Relaxed structures from a DFT study of Sn at the Σ5 (310)[001] symmetric tilt grain boundary in bcc Mo

They can include metastable forms and reference structures, such as a clean host or a free molecule. Learned potentials proposed many of the starting structures, and made any amorphous part.

A periodic cell (Mo129Sn), relaxed in r2SCAN with the first 15 atoms held:
130
Lattice="7.8769 4.9818 0 -7.8769 4.9818 0 0 0 26.3914" pbc="T T T"
Mo -4.726 4.444 0
Mo -1.575 4.444 0
Mo 1.575 4.444 0
Mo 4.726 4.444 0
Mo 0 9.426 0
Mo -1.998 1.502 1.194
Mo 1.153 1.502 1.194
Mo -3.573 6.484 1.194
Mo -0.422 6.484 1.194
Mo 2.728 6.484 1.194
Mo -1.153 1.502 25.198
Mo 1.998 1.502 25.198
Mo -2.728 6.484 25.198
Mo 0.422 6.484 25.198
Mo 3.573 6.484 25.198
Mo -3.466 3.497 2.108
Mo -0.316 3.497 2.107
Mo 2.834 3.498 2.108
Mo -1.892 8.479 2.106
Mo 1.259 8.48 2.108
Mo -0.335 0.486 3.104
Mo -5.061 5.468 3.104
Mo -1.911 5.468 3.103
Mo 1.241 5.468 3.102
Mo 4.391 5.468 3.106
Mo -1.901 2.496 4.108
Mo 1.249 2.495 4.107
Mo -3.477 7.478 4.109
Mo -0.324 7.478 4.109
Mo 2.827 7.477 4.106
Mo -6.625 4.483 5.091
Mo -3.474 4.481 5.09
Mo -0.323 4.478 5.088
Mo 2.828 4.482 5.091
Mo 5.978 4.482 5.09
Mo -0.326 1.489 6.082
Mo -5.052 6.476 6.083
Mo -1.901 6.472 6.077
Mo 1.25 6.471 6.078
Mo 4.4 6.471 6.084
Mo -5.049 3.49 7.081
Mo -1.898 3.489 7.092
Mo 1.25 3.49 7.087
Mo 4.402 3.49 7.091
Mo -0.324 8.473 7.088
Mo -6.624 5.482 8.086
Mo -3.472 5.476 8.068
Mo -0.319 5.475 8.062
Mo 2.833 5.479 8.088
Mo 5.982 5.481 8.086
Mo -1.893 7.467 9.045
Mo 1.268 7.468 9.044
Mo -3.472 2.478 9.063
Mo -0.314 2.481 9.061
Mo 2.83 2.482 9.069
Mo -5.066 4.476 10.064
Mo -1.916 4.48 10.058
Mo 1.255 4.486 10.071
Mo 4.404 4.5 10.077
Mo -0.332 9.481 10.074
Mo -3.483 6.463 11.016
Mo -0.278 6.481 10.968
Mo -1.881 1.48 11.085
Mo 1.264 1.475 11.077
Mo 2.856 6.467 11.091
Mo -0.366 3.449 11.954
Mo -3.564 3.471 11.991
Mo 2.753 3.483 12.002
Mo 1.161 8.448 11.985
Mo -1.988 8.469 11.986
Mo 0.019 0.525 13.199
Mo -4.73 5.498 13.183
Mo 1.586 5.497 13.208
Mo 4.715 5.506 13.189
Sn -1.573 5.647 13.195
Mo -2.781 3.451 14.439
Mo 0.415 3.47 14.402
Mo 3.569 3.465 14.409
Mo -1.157 8.467 14.407
Mo 1.978 8.464 14.39
Mo -1.267 1.481 15.305
Mo 1.875 1.487 15.301
Mo 3.467 6.458 15.313
Mo -2.867 6.481 15.422
Mo 0.336 6.464 15.374
Mo -4.404 4.489 16.321
Mo -1.233 4.483 16.335
Mo 1.915 4.479 16.327
Mo 5.059 4.502 16.318
Mo 0.322 9.484 16.314
Mo -2.835 2.483 17.33
Mo 0.323 2.481 17.328
Mo 3.46 2.487 17.347
Mo -1.255 7.469 17.347
Mo 1.898 7.466 17.321
Mo -5.98 5.481 18.305
Mo -2.828 5.477 18.332
Mo 0.324 5.478 18.325
Mo 3.476 5.483 18.307
Mo 6.624 5.483 18.307
Mo -4.4 3.491 19.305
Mo -1.252 3.49 19.299
Mo 1.898 3.493 19.311
Mo 5.051 3.492 19.303
Mo 0.324 8.473 19.3
Mo 0.325 1.49 20.308
Mo -4.401 6.473 20.313
Mo -1.25 6.473 20.314
Mo 1.9 6.477 20.308
Mo 5.051 6.471 20.31
Mo -5.976 4.483 21.3
Mo -2.825 4.477 21.304
Mo 0.326 4.48 21.303
Mo 3.477 4.483 21.301
Mo 6.628 4.482 21.302
Mo -1.249 2.496 22.284
Mo 1.901 2.495 22.286
Mo -2.824 7.478 22.283
Mo 0.327 7.479 22.283
Mo 3.479 7.478 22.285
Mo 0.335 0.487 23.286
Mo -4.392 5.468 23.289
Mo -1.241 5.469 23.289
Mo 1.909 5.468 23.287
Mo 5.061 5.468 23.288
Mo -2.834 3.497 24.286
Mo 0.316 3.497 24.286
Mo 3.467 3.497 24.285
Mo -1.258 8.479 24.287
Mo 1.893 8.479 24.285

A periodic cell (Mo129Sn), relaxed in r2SCAN with the first 15 atoms held:
130
Lattice="7.8769 4.9818 0 -7.8769 4.9818 0 0 0 26.3914" pbc="T T T"
Mo -4.726 4.444 0
Mo -1.575 4.444 0
Mo 1.575 4.444 0
Mo 4.726 4.444 0
Mo 0 9.426 0
Mo -1.998 1.502 1.194
Mo 1.153 1.502 1.194
Mo -3.573 6.484 1.194
Mo -0.422 6.484 1.194
Mo 2.728 6.484 1.194
Mo -1.153 1.502 25.198
Mo 1.998 1.502 25.198
Mo -2.728 6.484 25.198
Mo 0.422 6.484 25.198
Mo 3.573 6.484 25.198
Mo -3.469 3.495 2.107
Mo -0.318 3.495 2.108
Mo 2.832 3.496 2.108
Mo -1.893 8.477 2.106
Mo 1.257 8.479 2.109
Mo -0.339 0.483 3.104
Mo -5.064 5.465 3.099
Mo -1.914 5.467 3.106
Mo 1.236 5.464 3.099
Mo 4.388 5.464 3.105
Mo -1.906 2.491 4.107
Mo 1.244 2.494 4.108
Mo -3.481 7.472 4.11
Mo -0.331 7.472 4.108
Mo 2.821 7.475 4.108
Mo -6.632 4.478 5.094
Mo -3.481 4.475 5.088
Mo -0.33 4.477 5.091
Mo 2.824 4.476 5.094
Mo 5.972 4.475 5.088
Mo -0.333 1.484 6.084
Mo -5.054 6.464 6.077
Mo -1.908 6.468 6.095
Mo 1.24 6.464 6.073
Mo 4.393 6.466 6.085
Mo -5.057 3.479 7.092
Mo -1.908 3.482 7.089
Mo 1.244 3.48 7.096
Mo 4.394 3.478 7.079
Mo -0.334 8.458 7.077
Mo -6.629 5.47 8.078
Mo -3.484 5.465 8.069
Mo -0.327 5.466 8.074
Mo 2.816 5.471 8.077
Mo 5.97 5.474 8.071
Mo -3.475 2.479 9.069
Mo -0.33 2.48 9.071
Mo 2.813 2.464 9.059
Mo 1.256 7.44 9.051
Mo -1.906 7.46 9.083
Mo 4.354 4.497 10.027
Mo -0.297 9.486 10.011
Mo -5.058 4.472 10.066
Mo -1.912 4.458 10.074
Mo 1.242 4.471 10.078
Mo -3.501 6.393 11.029
Mo -0.28 6.416 11.028
Mo -1.883 1.456 11.074
Mo 1.259 1.481 11.083
Mo 2.833 6.457 11.077
Mo -3.571 3.46 12
Mo -0.418 3.475 12.004
Mo 2.733 3.467 12.01
Sn -1.962 8.438 12.03
Mo 1.169 8.46 11.983
Mo 0.02 0.548 13.221
Mo -4.7 5.521 13.204
Mo -1.555 5.519 13.2
Mo 1.586 5.52 13.207
Mo 4.707 5.633 13.278
Mo -2.735 3.505 14.395
Mo 0.407 3.485 14.399
Mo 3.546 3.505 14.418
Mo 2.003 8.468 14.391
Mo -1.16 8.461 14.533
Mo -1.264 1.506 15.327
Mo 1.886 1.492 15.308
Mo -2.845 6.469 15.334
Mo 0.321 6.478 15.323
Mo 3.466 6.487 15.337
Mo -4.396 4.509 16.317
Mo -1.238 4.508 16.323
Mo 1.908 4.502 16.315
Mo 5.062 4.504 16.336
Mo 0.338 9.486 16.334
Mo -2.82 2.498 17.328
Mo 0.331 2.493 17.323
Mo 3.48 2.496 17.33
Mo 1.903 7.479 17.335
Mo -1.244 7.473 17.356
Mo -5.969 5.497 18.311
Mo -2.819 5.491 18.312
Mo 0.329 5.49 18.314
Mo 3.479 5.491 18.314
Mo 6.63 5.493 18.315
Mo -4.397 3.5 19.304
Mo -1.247 3.5 19.303
Mo 1.904 3.501 19.302
Mo 5.056 3.497 19.308
Mo 0.332 8.481 19.305
Mo 0.329 1.499 20.311
Mo -4.399 6.479 20.308
Mo -1.247 6.478 20.316
Mo 1.905 6.479 20.311
Mo 5.055 6.481 20.312
Mo -5.97 4.488 21.302
Mo -2.82 4.487 21.301
Mo 0.33 4.487 21.301
Mo 3.48 4.487 21.303
Mo 6.632 4.488 21.303
Mo -1.246 2.502 22.284
Mo 1.904 2.502 22.283
Mo -2.821 7.483 22.285
Mo 0.33 7.484 22.285
Mo 3.48 7.483 22.283
Mo 0.337 0.491 23.287
Mo -4.389 5.473 23.286
Mo -1.239 5.473 23.288
Mo 1.913 5.473 23.287
Mo 5.062 5.473 23.289
Mo -2.834 3.5 24.286
Mo 0.317 3.5 24.286
Mo 3.468 3.499 24.286
Mo -1.258 8.482 24.287
Mo 1.892 8.481 24.287

A periodic cell (Mo129Sn), relaxed in r2SCAN with the first 15 atoms held:
130
Lattice="7.8769 4.9818 0 -7.8769 4.9818 0 0 0 26.3914" pbc="T T T"
Mo -4.726 4.444 0
Mo -1.575 4.444 0
Mo 1.575 4.444 0
Mo 4.726 4.444 0
Mo 0 9.426 0
Mo -1.998 1.502 1.194
Mo 1.153 1.502 1.194
Mo -3.573 6.484 1.194
Mo -0.422 6.484 1.194
Mo 2.728 6.484 1.194
Mo -1.153 1.502 25.198
Mo 1.998 1.502 25.198
Mo -2.728 6.484 25.198
Mo 0.422 6.484 25.198
Mo 3.573 6.484 25.198
Mo -3.468 3.497 2.11
Mo -0.318 3.496 2.104
Mo 2.834 3.497 2.11
Mo -1.893 8.479 2.109
Mo 1.259 8.479 2.101
Mo -0.335 0.487 3.105
Mo -5.062 5.467 3.106
Mo -1.911 5.467 3.107
Mo 1.242 5.469 3.105
Mo 4.391 5.467 3.105
Mo -1.899 2.496 4.108
Mo 1.254 2.497 4.112
Mo -3.477 7.477 4.109
Mo -0.328 7.479 4.113
Mo 2.826 7.478 4.109
Mo -6.621 4.48 5.085
Mo -3.474 4.486 5.101
Mo -0.327 4.48 5.086
Mo 2.826 4.481 5.095
Mo 5.978 4.481 5.094
Mo -0.323 1.488 6.09
Mo -5.049 6.471 6.075
Mo -1.899 6.472 6.078
Mo 1.25 6.471 6.09
Mo 4.401 6.471 6.083
Mo -5.052 3.488 7.084
Mo -1.896 3.487 7.077
Mo 1.252 3.488 7.09
Mo 4.402 3.493 7.084
Mo -0.319 8.47 7.088
Mo -6.626 5.469 8.074
Mo -3.469 5.482 8.099
Mo -0.308 5.469 8.075
Mo 2.834 5.486 8.09
Mo 5.981 5.488 8.085
Mo 2.797 2.504 9.03
Mo -1.851 7.49 9.025
Mo -3.47 2.454 9.067
Mo -0.322 2.475 9.067
Mo 1.258 7.455 9.07
Mo -5.084 4.439 10.04
Mo -1.859 4.425 10.025
Mo 1.255 4.501 10.088
Mo 4.395 4.477 10.089
Mo -0.319 9.489 10.081
Mo -1.867 1.483 11.077
Mo 1.299 1.481 11.081
Sn -3.434 6.446 11.129
Mo -0.336 6.472 11.087
Mo 2.838 6.472 11.092
Mo -3.528 3.487 11.978
Mo -0.395 3.472 12
Mo 2.699 3.53 12.035
Mo 1.172 8.457 12.003
Mo -1.938 8.559 12.034
Mo -0.01 0.556 13.193
Mo 1.581 5.54 13.219
Mo 4.733 5.569 13.206
Mo -4.756 5.48 13.329
Mo -1.529 5.471 13.252
Mo -2.748 3.454 14.405
Mo 0.414 3.478 14.401
Mo 3.557 3.498 14.414
Mo -1.154 8.45 14.398
Mo 1.969 8.455 14.407
Mo -1.265 1.478 15.33
Mo 1.88 1.478 15.329
Mo -2.847 6.462 15.313
Mo 0.303 6.456 15.334
Mo 3.457 6.464 15.331
Mo -4.399 4.49 16.331
Mo -1.252 4.488 16.322
Mo 1.901 4.489 16.32
Mo 5.056 4.49 16.321
Mo 0.324 9.475 16.329
Mo -2.832 2.481 17.329
Mo 0.316 2.486 17.331
Mo 3.47 2.482 17.325
Mo -1.261 7.461 17.323
Mo 1.893 7.463 17.33
Mo -5.982 5.478 18.309
Mo -2.831 5.478 18.305
Mo 0.319 5.479 18.315
Mo 3.472 5.478 18.311
Mo 6.62 5.477 18.313
Mo -4.405 3.488 19.304
Mo -1.253 3.488 19.3
Mo 1.898 3.489 19.302
Mo 5.048 3.488 19.301
Mo 0.32 8.47 19.302
Mo 0.322 1.488 20.309
Mo -4.403 6.47 20.308
Mo -1.252 6.47 20.308
Mo 1.898 6.47 20.309
Mo 5.049 6.47 20.31
Mo -5.977 4.48 21.301
Mo -2.827 4.48 21.3
Mo 0.325 4.479 21.301
Mo 3.477 4.48 21.301
Mo 6.627 4.479 21.3
Mo -1.25 2.495 22.282
Mo 1.901 2.495 22.282
Mo -2.826 7.478 22.283
Mo 0.325 7.476 22.281
Mo 3.476 7.478 22.283
Mo 0.334 0.485 23.287
Mo -4.392 5.468 23.287
Mo -1.242 5.467 23.286
Mo 1.908 5.468 23.287
Mo 5.059 5.468 23.287
Mo -2.835 3.497 24.286
Mo 0.315 3.496 24.286
Mo 3.466 3.497 24.285
Mo -1.261 8.478 24.285
Mo 1.891 8.478 24.286

A periodic cell (Mo129Sn), relaxed in r2SCAN with the first 15 atoms held:
130
Lattice="7.8769 4.9818 0 -7.8769 4.9818 0 0 0 26.3914" pbc="T T T"
Mo -4.726 4.444 0
Mo -1.575 4.444 0
Mo 1.575 4.444 0
Mo 4.726 4.444 0
Mo 0 9.426 0
Mo -1.998 1.502 1.194
Mo 1.153 1.502 1.194
Mo -3.573 6.484 1.194
Mo -0.422 6.484 1.194
Mo 2.728 6.484 1.194
Mo -1.153 1.502 25.198
Mo 1.998 1.502 25.198
Mo -2.728 6.484 25.198
Mo 0.422 6.484 25.198
Mo 3.573 6.484 25.198
Mo -3.471 3.5 2.11
Mo -0.322 3.496 2.108
Mo 2.83 3.498 2.11
Mo -1.896 8.478 2.113
Mo 1.256 8.478 2.113
Mo -0.34 0.486 3.107
Mo -5.069 5.471 3.112
Mo -1.917 5.468 3.107
Mo 1.234 5.467 3.108
Mo 4.389 5.47 3.108
Mo -1.911 2.495 4.115
Mo 1.241 2.494 4.115
Mo -3.482 7.477 4.107
Mo -0.336 7.481 4.119
Mo 2.81 7.478 4.106
Mo -6.639 4.478 5.09
Mo -3.487 4.478 5.102
Mo -0.335 4.48 5.095
Mo 2.816 4.48 5.101
Mo 5.969 4.478 5.091
Mo -0.338 1.491 6.08
Mo -5.061 6.472 6.09
Mo -1.914 6.468 6.081
Mo 1.24 6.47 6.086
Mo 4.382 6.47 6.087
Mo -5.059 3.476 7.088
Mo -1.913 3.498 7.099
Mo 1.235 3.498 7.096
Mo 4.375 3.479 7.086
Mo -0.342 8.464 7.107
Mo 5.914 5.507 8.034
Mo -0.336 5.45 8.088
Mo -6.604 5.503 8.051
Mo -3.486 5.472 8.089
Mo 2.807 5.469 8.091
Mo -1.963 7.401 9.04
Mo -3.485 2.491 9.079
Mo -0.335 2.459 9.096
Mo 2.806 2.487 9.084
Mo 1.276 7.418 9.057
Mo -5.093 4.482 10.088
Mo -1.928 4.489 10.09
Mo 1.24 4.486 10.088
Mo 4.402 4.488 10.087
Sn -0.37 9.463 10.087
Mo -1.935 1.539 11.136
Mo 1.291 1.518 11.139
Mo -3.477 6.447 11.084
Mo -0.332 6.468 11.063
Mo 2.826 6.451 11.081
Mo -3.583 3.485 12.01
Mo -0.413 3.509 12.012
Mo 2.735 3.494 12.012
Mo -2.061 8.419 12.071
Mo 1.204 8.379 12.071
Mo 0.013 0.525 13.219
Mo -4.714 5.538 13.215
Mo -1.56 5.531 13.198
Mo 1.596 5.529 13.214
Mo 4.726 5.52 13.218
Mo -2.715 3.483 14.392
Mo 0.441 3.478 14.395
Mo 3.577 3.476 14.41
Mo -1.158 8.46 14.414
Mo 2.015 8.466 14.409
Mo -1.247 1.481 15.308
Mo 1.901 1.477 15.321
Mo -2.824 6.467 15.32
Mo 0.331 6.466 15.32
Mo 3.483 6.463 15.329
Mo -4.373 4.496 16.324
Mo -1.229 4.493 16.308
Mo 1.918 4.495 16.319
Mo 5.071 4.497 16.326
Mo 0.347 9.478 16.323
Mo -2.811 2.487 17.323
Mo 0.338 2.486 17.32
Mo 3.49 2.486 17.326
Mo -1.236 7.465 17.322
Mo 1.914 7.468 17.326
Mo -5.963 5.483 18.309
Mo -2.812 5.483 18.307
Mo 0.338 5.48 18.306
Mo 3.488 5.482 18.309
Mo 6.64 5.483 18.305
Mo -4.388 3.49 19.299
Mo -1.237 3.492 19.295
Mo 1.912 3.492 19.299
Mo 5.063 3.491 19.299
Mo 0.338 8.473 19.297
Mo 0.336 1.491 20.305
Mo -4.39 6.473 20.306
Mo -1.239 6.473 20.306
Mo 1.911 6.473 20.306
Mo 5.062 6.474 20.306
Mo -5.965 4.482 21.298
Mo -2.814 4.483 21.297
Mo 0.336 4.482 21.297
Mo 3.487 4.482 21.298
Mo 6.638 4.483 21.298
Mo -1.241 2.498 22.279
Mo 1.909 2.497 22.281
Mo -2.817 7.48 22.281
Mo 0.334 7.479 22.28
Mo 3.485 7.479 22.28
Mo 0.34 0.488 23.285
Mo -4.386 5.47 23.285
Mo -1.236 5.47 23.284
Mo 1.914 5.47 23.286
Mo 5.066 5.471 23.285
Mo -2.831 3.498 24.283
Mo 0.32 3.498 24.283
Mo 3.47 3.498 24.284
Mo -1.257 8.48 24.285
Mo 1.894 8.48 24.285

A slab (Mo129Sn), relaxed in r2SCAN with the first 15 atoms held:
130
Lattice="7.8769 4.9818 0 -7.8769 4.9818 0 0 0 37.72" pbc="T T F"
Mo -1.161 1.522 17.173
Mo 1.989 1.522 17.173
Mo -2.737 6.504 17.173
Mo 0.414 6.504 17.173
Mo 3.565 6.504 17.173
Mo -4.721 4.457 18.357
Mo -1.57 4.457 18.357
Mo 1.581 4.457 18.357
Mo 4.732 4.457 18.357
Mo 0.005 9.439 18.357
Mo -1.973 1.498 19.564
Mo 1.178 1.498 19.564
Mo -3.548 6.48 19.564
Mo -0.397 6.48 19.564
Mo 2.754 6.48 19.564
Mo -2.822 3.407 6.492
Mo 0.329 3.407 6.492
Mo 3.48 3.407 6.492
Mo -1.247 8.389 6.492
Mo 1.904 8.389 6.492
Mo -1.25 1.571 7.281
Mo 1.901 1.572 7.281
Mo -2.825 6.553 7.281
Mo 0.326 6.553 7.281
Mo 3.476 6.553 7.281
Mo -4.402 4.505 8.245
Mo -1.251 4.505 8.245
Mo 1.9 4.505 8.245
Mo 5.051 4.505 8.245
Mo 0.324 9.487 8.245
Mo -2.824 2.498 9.289
Mo 0.327 2.498 9.289
Mo 3.478 2.498 9.289
Mo -1.248 7.48 9.289
Mo 1.903 7.48 9.289
Mo -5.976 5.487 10.255
Mo -2.825 5.487 10.256
Mo 0.326 5.487 10.255
Mo 3.477 5.487 10.255
Mo 6.628 5.487 10.256
Mo -4.398 3.505 11.27
Mo -1.247 3.505 11.27
Mo 1.903 3.505 11.27
Mo 5.054 3.505 11.27
Mo 0.328 8.487 11.27
Mo 0.322 1.515 12.264
Mo -4.405 6.497 12.264
Mo -1.254 6.497 12.264
Mo 1.897 6.497 12.264
Mo 5.048 6.497 12.264
Mo -5.981 4.506 13.257
Mo -2.83 4.506 13.257
Mo 0.321 4.506 13.257
Mo 3.472 4.506 13.256
Mo 6.622 4.506 13.257
Mo -1.252 2.52 14.248
Mo 1.899 2.52 14.248
Mo -2.827 7.501 14.248
Mo 0.324 7.502 14.248
Mo 3.474 7.502 14.248
Mo 0.328 0.511 15.246
Mo -4.398 5.493 15.246
Mo -1.247 5.493 15.247
Mo 1.904 5.493 15.247
Mo 5.054 5.493 15.246
Mo -2.84 3.52 16.25
Mo 0.31 3.52 16.249
Mo 3.461 3.52 16.248
Mo -1.265 8.502 16.249
Mo 1.886 8.502 16.249
Mo -3.456 3.493 20.471
Mo -0.306 3.494 20.471
Mo 2.846 3.495 20.469
Mo -1.882 8.476 20.466
Mo 1.268 8.477 20.47
Mo -0.32 0.48 21.474
Mo -5.045 5.464 21.474
Mo -1.895 5.463 21.474
Mo 1.255 5.462 21.475
Mo 4.406 5.463 21.474
Mo -1.89 2.494 22.489
Mo 1.259 2.493 22.479
Mo -3.466 7.475 22.486
Mo -0.315 7.474 22.486
Mo 2.837 7.475 22.479
Mo -6.613 4.48 23.463
Mo -3.462 4.477 23.463
Mo -0.313 4.476 23.463
Mo 2.84 4.48 23.462
Mo 5.991 4.476 23.46
Mo -0.312 1.484 24.453
Mo -5.035 6.471 24.461
Mo -1.887 6.468 24.458
Mo 1.261 6.47 24.46
Mo 4.415 6.466 24.454
Mo -5.04 3.485 25.455
Mo -1.895 3.491 25.489
Mo 1.249 3.486 25.456
Mo 4.407 3.487 25.466
Mo -0.321 8.468 25.465
Mo -6.622 5.474 26.459
Mo -3.469 5.472 26.451
Mo -0.322 5.472 26.452
Mo 2.832 5.474 26.459
Mo 5.982 5.474 26.457
Mo -3.472 2.475 27.443
Mo -0.31 2.474 27.443
Mo 1.263 7.452 27.45
Mo 2.832 2.47 27.451
Mo -1.892 7.457 27.456
Mo -5.037 4.449 28.429
Mo 1.256 4.45 28.429
Mo 4.41 4.474 28.438
Mo -0.315 9.455 28.437
Mo -1.891 4.48 28.502
Mo -3.493 6.497 29.428
Mo -0.292 6.496 29.428
Mo -1.892 1.471 29.494
Mo 1.264 1.488 29.485
Mo 2.827 6.471 29.483
Mo -3.498 3.492 30.372
Mo -0.296 3.493 30.372
Mo 2.821 3.563 30.425
Mo 1.264 8.544 30.425
Mo -1.896 8.485 30.474
Mo -0.307 0.386 31.235
Mo -5.003 5.416 31.232
Mo 1.213 5.418 31.232
Mo 4.397 5.372 31.235
Sn -1.894 5.568 31.645

A slab (Mo130Sn), relaxed in r2SCAN with the first 15 atoms held:
131
Lattice="7.8769 4.9818 0 -7.8769 4.9818 0 0 0 37.72" pbc="T T F"
Mo -1.161 1.522 17.173
Mo 1.989 1.522 17.173
Mo -2.737 6.504 17.173
Mo 0.414 6.504 17.173
Mo 3.565 6.504 17.173
Mo -4.721 4.457 18.357
Mo -1.57 4.457 18.357
Mo 1.581 4.457 18.357
Mo 4.732 4.457 18.357
Mo 0.005 9.439 18.357
Mo -1.973 1.498 19.564
Mo 1.178 1.498 19.564
Mo -3.548 6.48 19.564
Mo -0.397 6.48 19.564
Mo 2.754 6.48 19.564
Mo -2.824 3.41 6.492
Mo 0.327 3.41 6.492
Mo 3.478 3.41 6.492
Mo -1.248 8.392 6.492
Mo 1.902 8.392 6.492
Mo -1.252 1.573 7.282
Mo 1.899 1.573 7.281
Mo -2.827 6.555 7.281
Mo 0.324 6.555 7.281
Mo 3.475 6.555 7.281
Mo -4.404 4.507 8.245
Mo -1.253 4.507 8.245
Mo 1.898 4.507 8.245
Mo 5.049 4.507 8.245
Mo 0.323 9.489 8.245
Mo -2.825 2.5 9.289
Mo 0.325 2.5 9.289
Mo 3.476 2.5 9.289
Mo -1.25 7.482 9.289
Mo 1.901 7.482 9.289
Mo -5.977 5.489 10.256
Mo -2.826 5.489 10.256
Mo 0.324 5.489 10.256
Mo 3.475 5.489 10.256
Mo 6.626 5.489 10.256
Mo -4.399 3.507 11.27
Mo -1.249 3.507 11.27
Mo 1.902 3.507 11.27
Mo 5.053 3.507 11.27
Mo 0.327 8.489 11.27
Mo 0.32 1.517 12.264
Mo -4.406 6.499 12.264
Mo -1.255 6.499 12.264
Mo 1.896 6.499 12.264
Mo 5.046 6.499 12.264
Mo -5.982 4.507 13.257
Mo -2.831 4.507 13.257
Mo 0.32 4.507 13.257
Mo 3.471 4.507 13.257
Mo 6.621 4.507 13.257
Mo -1.253 2.52 14.248
Mo 1.898 2.521 14.249
Mo -2.828 7.502 14.248
Mo 0.323 7.502 14.248
Mo 3.473 7.502 14.248
Mo 0.328 0.512 15.246
Mo -4.399 5.493 15.247
Mo -1.248 5.493 15.247
Mo 1.903 5.493 15.247
Mo 5.054 5.493 15.247
Mo -2.841 3.52 16.249
Mo 0.31 3.52 16.249
Mo 3.461 3.52 16.249
Mo -1.265 8.502 16.249
Mo 1.885 8.502 16.249
Mo -3.456 3.494 20.468
Mo -0.305 3.494 20.468
Mo 2.846 3.494 20.467
Mo -1.88 8.476 20.469
Mo 1.271 8.475 20.468
Mo -0.318 0.48 21.474
Mo -5.045 5.462 21.474
Mo -1.893 5.462 21.474
Mo 1.257 5.463 21.476
Mo 4.407 5.462 21.475
Mo -1.887 2.492 22.483
Mo 1.264 2.494 22.486
Mo -3.463 7.474 22.484
Mo -0.311 7.475 22.485
Mo 2.839 7.475 22.485
Mo -6.609 4.478 23.464
Mo -3.459 4.479 23.462
Mo -0.307 4.478 23.462
Mo 2.842 4.477 23.462
Mo 5.995 4.478 23.463
Mo -0.306 1.485 24.459
Mo -5.036 6.468 24.459
Mo -1.885 6.47 24.458
Mo 1.268 6.471 24.464
Mo 4.42 6.47 24.458
Mo -5.041 3.486 25.464
Mo -1.888 3.485 25.456
Mo 1.26 3.486 25.466
Mo 4.409 3.485 25.456
Mo -0.315 8.468 25.464
Mo -6.616 5.475 26.466
Mo -3.467 5.477 26.454
Mo -0.313 5.476 26.456
Mo 2.836 5.476 26.456
Mo 5.99 5.477 26.454
Mo -3.467 2.474 27.45
Mo -1.877 7.456 27.45
Mo -0.31 2.482 27.462
Mo 2.842 2.483 27.463
Mo 1.267 7.455 27.474
Mo -5.034 4.458 28.44
Mo -1.892 4.47 28.409
Mo 1.266 4.473 28.437
Mo 4.425 4.47 28.409
Mo -0.308 9.439 28.439
Mo -1.891 1.486 29.462
Mo 1.267 1.477 29.494
Mo -3.454 6.468 29.462
Mo -0.309 6.471 29.494
Mo 2.84 6.471 29.495
Mo -3.457 3.52 30.414
Mo -0.36 3.541 30.436
Mo 2.884 3.542 30.437
Mo -1.896 8.5 30.414
Mo 1.262 8.504 30.45
Mo -1.933 5.385 31.228
Mo 4.467 5.382 31.227
Mo -0.31 0.438 31.254
Mo -5.037 5.42 31.256
Mo 1.265 5.369 31.268
Sn 1.265 2.505 32.51
